Relaxed structures from a DFT study of an adlayer of CH3 on Cu(111)

They can include metastable forms and reference structures, such as a clean host or a free molecule. Learned potentials proposed many of the starting structures, and made any amorphous part.

A slab (C7Cu64H21), relaxed in rev-vdW-DF2 with the first 32 atoms held:
92
Lattice="10.2041 0 0 -5.102 8.837 0 0 0 22.5" pbc="T T F"
Cu 1.276 0.736 6
Cu 3.826 0.736 6
Cu 6.378 0.736 6
Cu 8.929 0.736 6
Cu 0 2.946 6
Cu 2.551 2.946 6
Cu 5.102 2.946 6
Cu 7.653 2.946 6
Cu -1.276 5.155 6
Cu 1.275 5.155 6
Cu 3.826 5.155 6
Cu 6.378 5.155 6
Cu -2.551 7.364 6
Cu 0 7.364 6
Cu 2.551 7.364 6
Cu 5.102 7.364 6
Cu 0 0 8.083
Cu 2.551 0 8.083
Cu 5.102 0 8.083
Cu 7.653 0 8.083
Cu -1.276 2.209 8.083
Cu 1.275 2.209 8.083
Cu 3.826 2.209 8.083
Cu 6.378 2.209 8.083
Cu -2.551 4.418 8.083
Cu 0 4.418 8.083
Cu 2.551 4.418 8.083
Cu 5.102 4.418 8.083
Cu -3.827 6.628 8.083
Cu -1.276 6.628 8.083
Cu 1.276 6.628 8.083
Cu 3.826 6.628 8.083
Cu -0.03 1.473 10.12
Cu -1.297 3.683 10.137
Cu 3.809 3.695 10.116
Cu -2.582 5.944 10.146
Cu -0.049 5.895 10.144
Cu 2.544 5.907 10.136
Cu 2.532 1.48 10.168
Cu 5.073 1.47 10.212
Cu 7.623 1.499 10.19
Cu 1.254 3.705 10.175
Cu 6.335 3.696 10.152
Cu 5.087 5.912 10.19
Cu -3.874 8.114 10.189
Cu -1.271 8.105 10.156
Cu 1.262 8.141 10.168
Cu 3.796 8.115 10.201
Cu 1.196 0.808 12.198
Cu 8.917 0.787 12.237
Cu -0.018 2.951 12.191
Cu 2.564 2.986 12.199
Cu 5.025 2.969 12.214
Cu 7.589 3.021 12.214
Cu 3.808 5.129 12.2
Cu -1.347 5.16 12.191
Cu 1.217 5.193 12.197
Cu 6.387 5.201 12.22
Cu -2.569 7.449 12.232
Cu 0.008 7.351 12.2
Cu 2.515 7.361 12.228
Cu 3.776 0.681 12.274
Cu 6.389 0.809 12.341
Cu 5.038 7.345 12.345
C -0.026 1.675 13.926
C 3.708 3.64 13.933
C -2.502 4.603 13.944
C 1.191 6.361 13.951
C -1.842 8.532 14.065
C 6.534 1.034 14.327
H -0.066 2.709 14.327
H 3.605 4.658 14.35
H 1.18 5.325 14.348
C 4.874 7.216 14.337
H 9.313 1.144 14.361
H 0.867 1.209 14.374
H 2.864 3.057 14.355
H 4.624 3.213 14.38
H 7.725 3.591 14.382
H -1.623 5.135 14.361
H 6.818 5.107 14.377
H 2.089 6.838 14.377
H 0.317 6.862 14.398
H -2.372 7.603 14.358
H -0.846 8.476 14.522
H 2.717 0.519 14.554
H 5.572 1.399 14.715
H 7.323 1.704 14.692
H 4.92 6.188 14.721
H 3.956 7.686 14.72
H -4.472 7.775 14.738
H 6.722 0.036 14.75

A slab (C7Cu64H21), relaxed in rev-vdW-DF2 with the first 32 atoms held:
92
Lattice="10.2041 0 0 -5.102 8.837 0 0 0 22.5" pbc="T T F"
Cu 1.276 0.736 6
Cu 3.826 0.736 6
Cu 6.378 0.736 6
Cu 8.929 0.736 6
Cu 0 2.946 6
Cu 2.551 2.946 6
Cu 5.102 2.946 6
Cu 7.653 2.946 6
Cu -1.276 5.155 6
Cu 1.275 5.155 6
Cu 3.826 5.155 6
Cu 6.378 5.155 6
Cu -2.551 7.364 6
Cu 0 7.364 6
Cu 2.551 7.364 6
Cu 5.102 7.364 6
Cu 0 0 8.083
Cu 2.551 0 8.083
Cu 5.102 0 8.083
Cu 7.653 0 8.083
Cu -1.276 2.209 8.083
Cu 1.275 2.209 8.083
Cu 3.826 2.209 8.083
Cu 6.378 2.209 8.083
Cu -2.551 4.418 8.083
Cu 0 4.418 8.083
Cu 2.551 4.418 8.083
Cu 5.102 4.418 8.083
Cu -3.827 6.628 8.083
Cu -1.276 6.628 8.083
Cu 1.276 6.628 8.083
Cu 3.826 6.628 8.083
Cu -0.009 1.478 10.14
Cu 5.081 1.499 10.121
Cu 7.615 1.481 10.144
Cu -1.299 3.717 10.145
Cu -0.016 5.901 10.122
Cu -3.86 8.112 10.121
Cu 2.532 1.508 10.191
Cu 1.246 3.69 10.184
Cu 3.8 3.69 10.169
Cu 6.362 3.698 10.185
Cu -2.596 5.905 10.19
Cu 2.522 5.913 10.165
Cu 5.085 5.909 10.166
Cu -1.298 8.118 10.164
Cu 1.262 8.101 10.195
Cu 3.797 8.126 10.188
Cu 1.267 0.737 12.204
Cu 3.849 0.778 12.203
Cu 6.303 0.752 12.201
Cu 8.871 0.801 12.213
Cu -0.055 2.935 12.214
Cu 5.068 2.935 12.223
Cu 7.659 2.974 12.207
Cu -1.303 5.219 12.21
Cu 1.212 5.194 12.206
Cu 3.795 5.181 12.171
Cu -0.053 7.326 12.211
Cu -2.631 7.438 12.198
Cu 5.096 7.41 12.223
Cu 2.48 3.024 12.332
Cu 6.314 5.123 12.334
Cu 2.58 7.392 12.334
C 5.117 1.307 13.935
C 8.902 2.233 13.927
C -0.264 6.003 13.947
C -3.714 8.249 13.935
H 1.327 0.441 14.344
C 2.399 3.292 14.315
C 6.105 4.928 14.317
C 2.821 7.324 14.321
H 4.264 0.734 14.35
H 6.028 0.844 14.361
H 8.9 1.213 14.357
H 5.042 2.316 14.373
H -0.422 2.741 14.364
H 8.017 2.742 14.354
H -1.123 5.438 14.36
H 0.646 5.56 14.38
H -0.343 7.022 14.376
H 5.652 7.686 14.376
H -2.794 7.809 14.365
H 2.525 2.282 14.734
H 1.456 3.708 14.698
H 3.224 3.923 14.678
H 6.262 3.912 14.703
H 5.131 5.287 14.682
H 6.89 5.579 14.732
H 2.959 6.294 14.682
H 1.879 7.714 14.735
H 3.649 7.935 14.707

A slab (C7Cu64H21), relaxed in rev-vdW-DF2 with the first 32 atoms held:
92
Lattice="10.2041 0 0 -5.102 8.837 0 0 0 22.5" pbc="T T F"
Cu 1.276 0.736 6
Cu 3.826 0.736 6
Cu 6.378 0.736 6
Cu 8.929 0.736 6
Cu 0 2.946 6
Cu 2.551 2.946 6
Cu 5.102 2.946 6
Cu 7.653 2.946 6
Cu -1.276 5.155 6
Cu 1.275 5.155 6
Cu 3.826 5.155 6
Cu 6.378 5.155 6
Cu -2.551 7.364 6
Cu 0 7.364 6
Cu 2.551 7.364 6
Cu 5.102 7.364 6
Cu 0 0 8.083
Cu 2.551 0 8.083
Cu 5.102 0 8.083
Cu 7.653 0 8.083
Cu -1.276 2.209 8.083
Cu 1.275 2.209 8.083
Cu 3.826 2.209 8.083
Cu 6.378 2.209 8.083
Cu -2.551 4.418 8.083
Cu 0 4.418 8.083
Cu 2.551 4.418 8.083
Cu 5.102 4.418 8.083
Cu -3.827 6.628 8.083
Cu -1.276 6.628 8.083
Cu 1.276 6.628 8.083
Cu 3.826 6.628 8.083
Cu 3.802 3.697 10.124
Cu -2.581 5.942 10.146
Cu -0.051 5.885 10.145
Cu 2.536 5.901 10.148
Cu -1.27 8.105 10.142
Cu -0.012 1.483 10.164
Cu 2.527 1.499 10.151
Cu 5.074 1.478 10.2
Cu 7.622 1.505 10.168
Cu -1.283 3.673 10.162
Cu 1.24 3.705 10.199
Cu 6.344 3.697 10.152
Cu 5.086 5.91 10.198
Cu -3.88 8.113 10.161
Cu 1.263 8.144 10.161
Cu 3.791 8.105 10.169
Cu 3.784 0.717 12.224
Cu 1.257 0.762 12.209
Cu 8.89 0.762 12.167
Cu 2.544 3.002 12.217
Cu 5.02 2.982 12.208
Cu 7.606 2.992 12.223
Cu 3.801 5.137 12.213
Cu -1.36 5.164 12.195
Cu 1.204 5.209 12.216
Cu 6.381 5.197 12.219
Cu -2.577 7.443 12.2
Cu -0.002 7.356 12.189
Cu 2.501 7.37 12.226
Cu 6.371 0.815 12.328
Cu -0.002 2.918 12.326
Cu 5.007 7.387 12.325
C 3.787 3.703 13.933
C -2.616 4.674 13.941
C 1.077 6.519 13.936
C -2.336 8.758 13.951
C 6.592 1.021 14.309
C 0.068 2.623 14.308
C 4.747 7.471 14.31
H 1.852 0.365 14.376
H 3.622 0.479 14.38
H 2.906 3.192 14.366
H 4.672 3.199 14.365
H 7.662 3.662 14.371
H 3.783 4.724 14.359
H 6.682 5.139 14.377
H -1.759 5.241 14.354
H 1.13 5.498 14.365
H 0.157 6.973 14.353
H 1.917 7.086 14.372
H -2.267 7.736 14.372
H 5.79 0.391 14.725
H 7.556 0.638 14.675
H -0.764 1.998 14.668
H 6.461 2.042 14.695
H 1.006 2.202 14.695
H -0.054 3.635 14.726
H 3.92 6.862 14.7
H 5.689 7.082 14.726
H 4.612 8.503 14.667

A slab (C8Cu64H24), relaxed in rev-vdW-DF2 with the first 32 atoms held:
96
Lattice="10.2041 0 0 -5.102 8.837 0 0 0 22.5" pbc="T T F"
Cu 1.276 0.736 6
Cu 3.826 0.736 6
Cu 6.378 0.736 6
Cu 8.929 0.736 6
Cu 0 2.946 6
Cu 2.551 2.946 6
Cu 5.102 2.946 6
Cu 7.653 2.946 6
Cu -1.276 5.155 6
Cu 1.275 5.155 6
Cu 3.826 5.155 6
Cu 6.378 5.155 6
Cu -2.551 7.364 6
Cu 0 7.364 6
Cu 2.551 7.364 6
Cu 5.102 7.364 6
Cu 0 0 8.083
Cu 2.551 0 8.083
Cu 5.102 0 8.083
Cu 7.653 0 8.083
Cu -1.276 2.209 8.083
Cu 1.275 2.209 8.083
Cu 3.826 2.209 8.083
Cu 6.378 2.209 8.083
Cu -2.551 4.418 8.083
Cu 0 4.418 8.083
Cu 2.551 4.418 8.083
Cu 5.102 4.418 8.083
Cu -3.827 6.628 8.083
Cu -1.276 6.628 8.083
Cu 1.276 6.628 8.083
Cu 3.826 6.628 8.083
Cu 5.074 1.486 10.111
Cu 7.628 1.477 10.136
Cu -1.306 3.7 10.123
Cu 1.26 3.681 10.116
Cu 3.826 3.702 10.134
Cu -0.026 5.916 10.12
Cu -1.328 8.125 10.14
Cu -0.013 1.479 10.197
Cu 2.514 1.489 10.186
Cu 6.364 3.712 10.19
Cu -2.581 5.908 10.183
Cu 2.53 5.898 10.163
Cu 5.076 5.907 10.205
Cu -3.852 8.1 10.249
Cu 1.255 8.101 10.185
Cu 3.82 8.137 10.166
Cu 3.821 0.799 12.197
Cu 6.301 0.769 12.175
Cu 5.088 2.933 12.18
Cu 7.649 2.936 12.2
Cu -0.002 3.006 12.192
Cu 2.534 3.013 12.195
Cu -1.295 5.137 12.187
Cu 1.201 5.191 12.171
Cu -0.066 7.39 12.203
Cu 2.527 7.384 12.226
Cu 1.271 0.766 12.335
Cu 8.849 0.825 12.269
Cu 3.763 5.098 12.27
Cu 6.359 5.193 12.318
Cu -2.511 7.387 12.308
Cu 4.984 7.4 12.296
C 5.052 1.521 13.9
C -0.016 4.361 13.897
C 8.158 1.875 14.022
C 3.116 4.114 14.028
C -1.127 7.367 14.04
C 3.717 7.446 14.036
C 1.353 0.673 14.329
H 5.715 0.756 14.333
H 5.405 2.487 14.299
H 7.569 2.769 14.304
H 2.482 3.24 14.277
H 0.345 3.415 14.336
H -1.002 4.546 14.346
H 0.65 5.146 14.291
C 6.464 5.341 14.308
H -0.055 7.427 14.322
H 2.643 7.383 14.319
H 4.064 1.351 14.35
H 7.645 1.024 14.483
H -1.075 1.992 14.511
H 4.071 3.936 14.53
H 2.634 4.975 14.507
H -1.515 6.458 14.504
H 4.202 6.574 14.493
H -1.614 8.226 14.508
H 4.106 8.354 14.51
H 2.267 1.138 14.723
H 5.585 4.841 14.735
H 7.36 4.84 14.701
H 6.47 6.378 14.671
H -3.792 8.475 14.697
H 0.496 1.214 14.753

A slab (C8Cu64H24), relaxed in rev-vdW-DF2 with the first 32 atoms held:
96
Lattice="10.2041 0 0 -5.102 8.837 0 0 0 22.5" pbc="T T F"
Cu 1.276 0.736 6
Cu 3.826 0.736 6
Cu 6.378 0.736 6
Cu 8.929 0.736 6
Cu 0 2.946 6
Cu 2.551 2.946 6
Cu 5.102 2.946 6
Cu 7.653 2.946 6
Cu -1.276 5.155 6
Cu 1.275 5.155 6
Cu 3.826 5.155 6
Cu 6.378 5.155 6
Cu -2.551 7.364 6
Cu 0 7.364 6
Cu 2.551 7.364 6
Cu 5.102 7.364 6
Cu 0 0 8.083
Cu 2.551 0 8.083
Cu 5.102 0 8.083
Cu 7.653 0 8.083
Cu -1.276 2.209 8.083
Cu 1.275 2.209 8.083
Cu 3.826 2.209 8.083
Cu 6.378 2.209 8.083
Cu -2.551 4.418 8.083
Cu 0 4.418 8.083
Cu 2.551 4.418 8.083
Cu 5.102 4.418 8.083
Cu -3.827 6.628 8.083
Cu -1.276 6.628 8.083
Cu 1.276 6.628 8.083
Cu 3.826 6.628 8.083
Cu -0.007 1.46 10.151
Cu 2.53 1.502 10.174
Cu 5.096 1.46 10.15
Cu 7.632 1.503 10.174
Cu -1.303 3.713 10.172
Cu 1.232 3.666 10.152
Cu 3.798 3.714 10.172
Cu 6.334 3.666 10.152
Cu -2.572 5.921 10.174
Cu -0.007 5.878 10.151
Cu 2.53 5.921 10.174
Cu 5.095 5.878 10.15
Cu -3.87 8.085 10.152
Cu -1.304 8.132 10.172
Cu 1.232 8.085 10.152
Cu 3.798 8.132 10.173
Cu 1.268 0.684 12.205
Cu 6.37 0.684 12.205
Cu -0.069 2.891 12.209
Cu 5.033 2.89 12.209
Cu 1.268 5.102 12.205
Cu 6.37 5.102 12.205
Cu -0.069 7.309 12.209
Cu 5.033 7.309 12.209
Cu 3.829 0.801 12.262
Cu 8.931 0.801 12.263
Cu 2.473 3.007 12.251
Cu 7.575 3.007 12.251
Cu -1.273 5.22 12.263
Cu 3.829 5.219 12.263
Cu -2.63 7.426 12.251
Cu 2.473 7.426 12.252
C 4.296 1.847 14.047
C -0.805 1.853 14.047
C 2.021 4.054 14.034
C 7.122 4.057 14.034
C -0.805 6.269 14.047
C 4.296 6.268 14.047
C -3.084 8.474 14.034
C 2.02 8.476 14.034
H 1.511 0.567 14.343
H 6.614 0.569 14.343
H -0.308 2.793 14.343
H 4.795 2.786 14.343
H 1.512 4.984 14.343
H 6.614 4.987 14.342
H -0.309 7.21 14.343
H 4.794 7.207 14.342
H 3.292 1.906 14.479
H 8.394 1.91 14.479
H 1.495 3.229 14.533
H 6.594 3.233 14.534
H -2.076 4.121 14.459
H 3.027 4.119 14.46
H -1.81 6.326 14.479
H 3.292 6.326 14.479
H -3.611 7.649 14.534
H 1.493 7.651 14.534
H -2.077 8.537 14.46
H 3.026 8.539 14.461
H -0.265 1.041 14.555
H 4.835 1.034 14.554
H -0.265 5.458 14.555
H 4.835 5.456 14.554

A slab (C8Cu64H24), relaxed in rev-vdW-DF2 with the first 32 atoms held:
96
Lattice="10.2041 0 0 -5.102 8.837 0 0 0 22.5" pbc="T T F"
Cu 1.276 0.736 6
Cu 3.826 0.736 6
Cu 6.378 0.736 6
Cu 8.929 0.736 6
Cu 0 2.946 6
Cu 2.551 2.946 6
Cu 5.102 2.946 6
Cu 7.653 2.946 6
Cu -1.276 5.155 6
Cu 1.275 5.155 6
Cu 3.826 5.155 6
Cu 6.378 5.155 6
Cu -2.551 7.364 6
Cu 0 7.364 6
Cu 2.551 7.364 6
Cu 5.102 7.364 6
Cu 0 0 8.083
Cu 2.551 0 8.083
Cu 5.102 0 8.083
Cu 7.653 0 8.083
Cu -1.276 2.209 8.083
Cu 1.275 2.209 8.083
Cu 3.826 2.209 8.083
Cu 6.378 2.209 8.083
Cu -2.551 4.418 8.083
Cu 0 4.418 8.083
Cu 2.551 4.418 8.083
Cu 5.102 4.418 8.083
Cu -3.827 6.628 8.083
Cu -1.276 6.628 8.083
Cu 1.276 6.628 8.083
Cu 3.826 6.628 8.083
Cu -0.024 1.484 10.117
Cu 5.071 1.485 10.119
Cu -0.033 5.897 10.129
Cu 5.075 5.894 10.127
Cu -3.839 8.114 10.148
Cu 3.785 8.127 10.135
Cu 2.525 1.494 10.193
Cu 7.625 1.515 10.188
Cu -1.294 3.704 10.161
Cu 1.262 3.698 10.179
Cu 3.789 3.686 10.171
Cu 6.354 3.693 10.166
Cu -2.597 5.908 10.217
Cu 2.535 5.916 10.197
Cu -1.304 8.102 10.179
Cu 1.257 8.106 10.172
Cu 5.055 7.372 12.113
Cu 1.204 0.757 12.206
Cu 3.819 0.753 12.213
Cu 6.317 0.771 12.19
Cu 8.9 0.779 12.206
Cu -0.033 2.91 12.185
Cu 5.067 2.9 12.195
Cu -1.3 5.185 12.246
Cu 1.215 5.182 12.211
Cu 3.817 5.16 12.239
Cu -0.033 7.321 12.198
Cu 2.509 2.996 12.338
Cu 7.639 3.072 12.299
Cu 6.262 5.176 12.28
Cu -2.628 7.438 12.322
Cu 2.565 7.443 12.307
C 5.161 1.337 13.906
C -0.107 1.403 13.877
C 0.073 6.017 13.91
C 5.008 5.187 14.023
C 7.835 3.623 14.237
H 0.678 0.771 14.32
H 4.279 0.818 14.318
H 6.039 0.816 14.327
H 9.142 1.066 14.311
H 0.065 2.412 14.275
C 2.465 3.068 14.336
H 3.97 5.398 14.327
H 0.957 5.502 14.324
H 0.111 7.047 14.317
C -2.818 7.649 14.304
C 2.928 7.681 14.268
H 5.154 2.34 14.358
H -0.806 5.541 14.366
H 5.296 4.242 14.495
H 5.613 5.99 14.461
H -1.35 3.569 14.63
H 7.383 4.556 14.589
H 3.986 7.708 14.563
H -3.856 7.781 14.64
H 2.346 2.036 14.694
H 7.263 2.784 14.667
H 3.394 3.474 14.743
H 1.628 3.664 14.726
H -2.437 6.715 14.74
H 2.471 6.792 14.725
H -2.23 8.482 14.714
H 2.44 8.571 14.689

A slab (C8Cu64H24), relaxed in rev-vdW-DF2 with the first 32 atoms held:
96
Lattice="10.2041 0 0 -5.102 8.837 0 0 0 22.5" pbc="T T F"
Cu 1.276 0.736 6
Cu 3.826 0.736 6
Cu 6.378 0.736 6
Cu 8.929 0.736 6
Cu 0 2.946 6
Cu 2.551 2.946 6
Cu 5.102 2.946 6
Cu 7.653 2.946 6
Cu -1.276 5.155 6
Cu 1.275 5.155 6
Cu 3.826 5.155 6
Cu 6.378 5.155 6
Cu -2.551 7.364 6
Cu 0 7.364 6
Cu 2.551 7.364 6
Cu 5.102 7.364 6
Cu 0 0 8.083
Cu 2.551 0 8.083
Cu 5.102 0 8.083
Cu 7.653 0 8.083
Cu -1.276 2.209 8.083
Cu 1.275 2.209 8.083
Cu 3.826 2.209 8.083
Cu 6.378 2.209 8.083
Cu -2.551 4.418 8.083
Cu 0 4.418 8.083
Cu 2.551 4.418 8.083
Cu 5.102 4.418 8.083
Cu -3.827 6.628 8.083
Cu -1.276 6.628 8.083
Cu 1.276 6.628 8.083
Cu 3.826 6.628 8.083
Cu 2.527 1.483 10.121
Cu -1.309 3.696 10.126
Cu 2.53 5.885 10.137
Cu 5.077 5.91 10.116
Cu 1.247 8.12 10.124
Cu 3.815 8.126 10.148
Cu -0.037 1.49 10.181
Cu 5.079 1.489 10.17
Cu 7.622 1.472 10.215
Cu 1.246 3.706 10.173
Cu 3.82 3.68 10.19
Cu 6.359 3.696 10.164
Cu -2.571 5.917 10.178
Cu -0.012 5.915 10.197
Cu -3.843 8.118 10.194
Cu -1.312 8.11 10.175
Cu 2.505 7.382 12.109
Cu 1.252 0.789 12.22
Cu 3.738 0.794 12.191
Cu 2.514 2.945 12.199
Cu -0.089 3.005 12.192
Cu 7.639 2.98 12.234
Cu -1.311 5.164 12.209
Cu 3.818 5.173 12.199
Cu 6.298 5.207 12.177
Cu -0.028 7.417 12.24
Cu 5.059 7.36 12.211
Cu 6.31 0.696 12.284
Cu 8.917 0.696 12.331
Cu 5.166 2.935 12.313
Cu 1.313 5.19 12.315
Cu -2.563 7.367 12.345
C 2.378 1.657 13.912
C -1.207 3.729 13.898
C 4.938 5.915 13.872
C 0.556 8.454 14.017
C 8.974 0.424 14.313
H 1.489 1.16 14.335
H 2.37 2.682 14.325
C 5.669 2.838 14.265
H -0.303 3.242 14.314
H -1.203 4.757 14.303
H 4.157 5.264 14.299
C 1.668 5.391 14.28
H 5.892 5.548 14.274
H 4.79 6.912 14.316
C -2.541 7.303 14.344
H 0.243 7.441 14.319
H 3.246 1.151 14.358
H 8.137 3.219 14.355
H 4.961 0.321 14.482
H 1.545 8.603 14.467
H 6.255 1.981 14.613
H 6.147 3.748 14.64
H 2.217 6.299 14.564
H 3.462 8.295 14.637
H -0.217 0.511 14.731
H 4.664 2.772 14.712
H 2.208 4.53 14.7
H 0.674 5.433 14.748
H -2.45 6.275 14.724
H -3.487 7.722 14.711
H 8.354 1.22 14.751
H -1.717 7.893 14.752

A slab (C9Cu64H27), relaxed in rev-vdW-DF2 with the first 32 atoms held:
100
Lattice="10.2041 0 0 -5.102 8.837 0 0 0 22.5" pbc="T T F"
Cu 1.276 0.736 6
Cu 3.826 0.736 6
Cu 6.378 0.736 6
Cu 8.929 0.736 6
Cu 0 2.946 6
Cu 2.551 2.946 6
Cu 5.102 2.946 6
Cu 7.653 2.946 6
Cu -1.276 5.155 6
Cu 1.275 5.155 6
Cu 3.826 5.155 6
Cu 6.378 5.155 6
Cu -2.551 7.364 6
Cu 0 7.364 6
Cu 2.551 7.364 6
Cu 5.102 7.364 6
Cu 0 0 8.083
Cu 2.551 0 8.083
Cu 5.102 0 8.083
Cu 7.653 0 8.083
Cu -1.276 2.209 8.083
Cu 1.275 2.209 8.083
Cu 3.826 2.209 8.083
Cu 6.378 2.209 8.083
Cu -2.551 4.418 8.083
Cu 0 4.418 8.083
Cu 2.551 4.418 8.083
Cu 5.102 4.418 8.083
Cu -3.827 6.628 8.083
Cu -1.276 6.628 8.083
Cu 1.276 6.628 8.083
Cu 3.826 6.628 8.083
Cu -0.005 1.479 10.142
Cu 5.066 1.486 10.141
Cu 7.632 1.475 10.119
Cu -1.283 3.697 10.128
Cu 6.341 3.703 10.128
Cu -2.576 5.903 10.133
Cu -3.849 8.11 10.132
Cu -1.295 8.114 10.133
Cu 2.523 1.484 10.18
Cu 1.263 3.698 10.21
Cu 3.784 3.702 10.203
Cu -0.012 5.905 10.186
Cu 2.527 5.912 10.24
Cu 5.072 5.897 10.189
Cu 1.257 8.118 10.183
Cu 3.801 8.108 10.167
Cu 7.619 2.963 12.138
Cu 3.795 0.709 12.216
Cu 6.334 0.829 12.238
Cu 8.892 0.802 12.214
Cu -0.073 2.919 12.234
Cu 5.091 2.942 12.2
Cu -1.351 5.169 12.204
Cu 6.405 5.172 12.241
Cu -2.578 7.387 12.151
Cu -0.07 7.421 12.22
Cu 5.101 7.413 12.208
Cu 1.231 0.689 12.254
Cu 2.513 2.863 12.303
Cu 1.188 5.169 12.31
Cu 3.852 5.173 12.317
Cu 2.521 7.486 12.304
C 5.965 2.139 13.976
C -0.858 2.188 14.014
C -2.598 5.158 14.007
C -0.871 8.12 14.004
C -4.245 8.16 13.991
C 2.536 2.246 14.22
C 2.544 8.053 14.234
H 3.769 0.218 14.348
H 8.863 1.254 14.333
H 5.394 3.025 14.3
C 4.238 5.148 14.279
H -1.54 5.156 14.316
C 0.83 5.152 14.272
H 5.393 7.271 14.315
H 6.97 2.261 14.393
H -1.446 3.007 14.439
H -1.459 7.302 14.432
H -3.241 8.044 14.407
H 0.389 0.179 14.487
H 2.024 1.336 14.539
H 5.502 1.282 14.476
H 0.131 2.204 14.49
H 7.157 4.268 14.461
H -3.05 6.038 14.478
H 0.128 8.082 14.456
H 7.129 0.122 14.558
H 3.557 2.216 14.614
H 0.301 4.259 14.617
H 5.284 5.148 14.596
H 0.297 6.037 14.629
H 3.562 8.078 14.631
H 2.015 3.104 14.661
H 3.751 4.255 14.68
H 1.842 5.15 14.691
H 3.75 6.037 14.69
H 2.022 7.188 14.659

A slab (C9Cu64H27), relaxed in rev-vdW-DF2 with the first 32 atoms held:
100
Lattice="10.2041 0 0 -5.102 8.837 0 0 0 22.5" pbc="T T F"
Cu 1.276 0.736 6
Cu 3.826 0.736 6
Cu 6.378 0.736 6
Cu 8.929 0.736 6
Cu 0 2.946 6
Cu 2.551 2.946 6
Cu 5.102 2.946 6
Cu 7.653 2.946 6
Cu -1.276 5.155 6
Cu 1.275 5.155 6
Cu 3.826 5.155 6
Cu 6.378 5.155 6
Cu -2.551 7.364 6
Cu 0 7.364 6
Cu 2.551 7.364 6
Cu 5.102 7.364 6
Cu 0 0 8.083
Cu 2.551 0 8.083
Cu 5.102 0 8.083
Cu 7.653 0 8.083
Cu -1.276 2.209 8.083
Cu 1.275 2.209 8.083
Cu 3.826 2.209 8.083
Cu 6.378 2.209 8.083
Cu -2.551 4.418 8.083
Cu 0 4.418 8.083
Cu 2.551 4.418 8.083
Cu 5.102 4.418 8.083
Cu -3.827 6.628 8.083
Cu -1.276 6.628 8.083
Cu 1.276 6.628 8.083
Cu 3.826 6.628 8.083
Cu 7.624 1.485 10.133
Cu -1.299 3.697 10.132
Cu 6.351 3.693 10.134
Cu -0.039 5.906 10.142
Cu 2.524 5.895 10.119
Cu 5.093 5.899 10.141
Cu 1.235 8.122 10.129
Cu 3.815 8.118 10.127
Cu -0.017 1.488 10.186
Cu 2.521 1.495 10.241
Cu 5.066 1.479 10.19
Cu 1.252 3.703 10.183
Cu 3.796 3.691 10.167
Cu -2.584 5.904 10.181
Cu -3.844 8.118 10.21
Cu -1.322 8.122 10.204
Cu 2.512 7.386 12.139
Cu 6.396 0.757 12.236
Cu 8.844 0.753 12.207
Cu -0.077 3.004 12.218
Cu 5.093 2.999 12.21
Cu 7.624 2.97 12.151
Cu -1.317 5.129 12.213
Cu 3.781 5.223 12.21
Cu 1.222 5.252 12.247
Cu 5.021 7.341 12.231
Cu -0.02 7.362 12.201
Cu 1.174 0.754 12.313
Cu 3.837 0.757 12.318
Cu 2.507 3.071 12.302
Cu 6.323 5.108 12.262
Cu -2.603 7.284 12.303
C 7.561 0.748 14.009
C -0.929 3.708 13.988
C 5.903 3.757 14.005
C 0.81 6.56 13.99
C 4.189 6.617 14
C 2.489 3.641 14.231
C -2.619 6.674 14.222
C 0.779 0.741 14.271
C 4.189 0.739 14.285
H 8.617 0.746 14.322
H 5.344 2.86 14.319
H -1.38 4.645 14.341
H 3.712 5.682 14.325
H 0.244 7.453 14.303
H -1.524 2.893 14.414
H 6.906 3.649 14.426
H 0.071 3.655 14.441
H 1.813 6.677 14.411
H 3.595 7.434 14.422
H 7.107 1.629 14.476
H 5.422 4.606 14.502
H 0.335 5.71 14.491
H -3.135 5.765 14.539
H 5.176 6.644 14.477
H 2.006 8.696 14.461
H 5.233 0.74 14.607
H 0.245 1.627 14.626
H 3.505 3.67 14.635
H 1.969 4.547 14.551
H -1.6 6.641 14.62
H -4.853 8.686 14.614
H 1.79 0.74 14.693
H 3.695 1.626 14.691
H 1.966 2.777 14.656
H -3.141 7.532 14.66
H -1.402 8.682 14.682
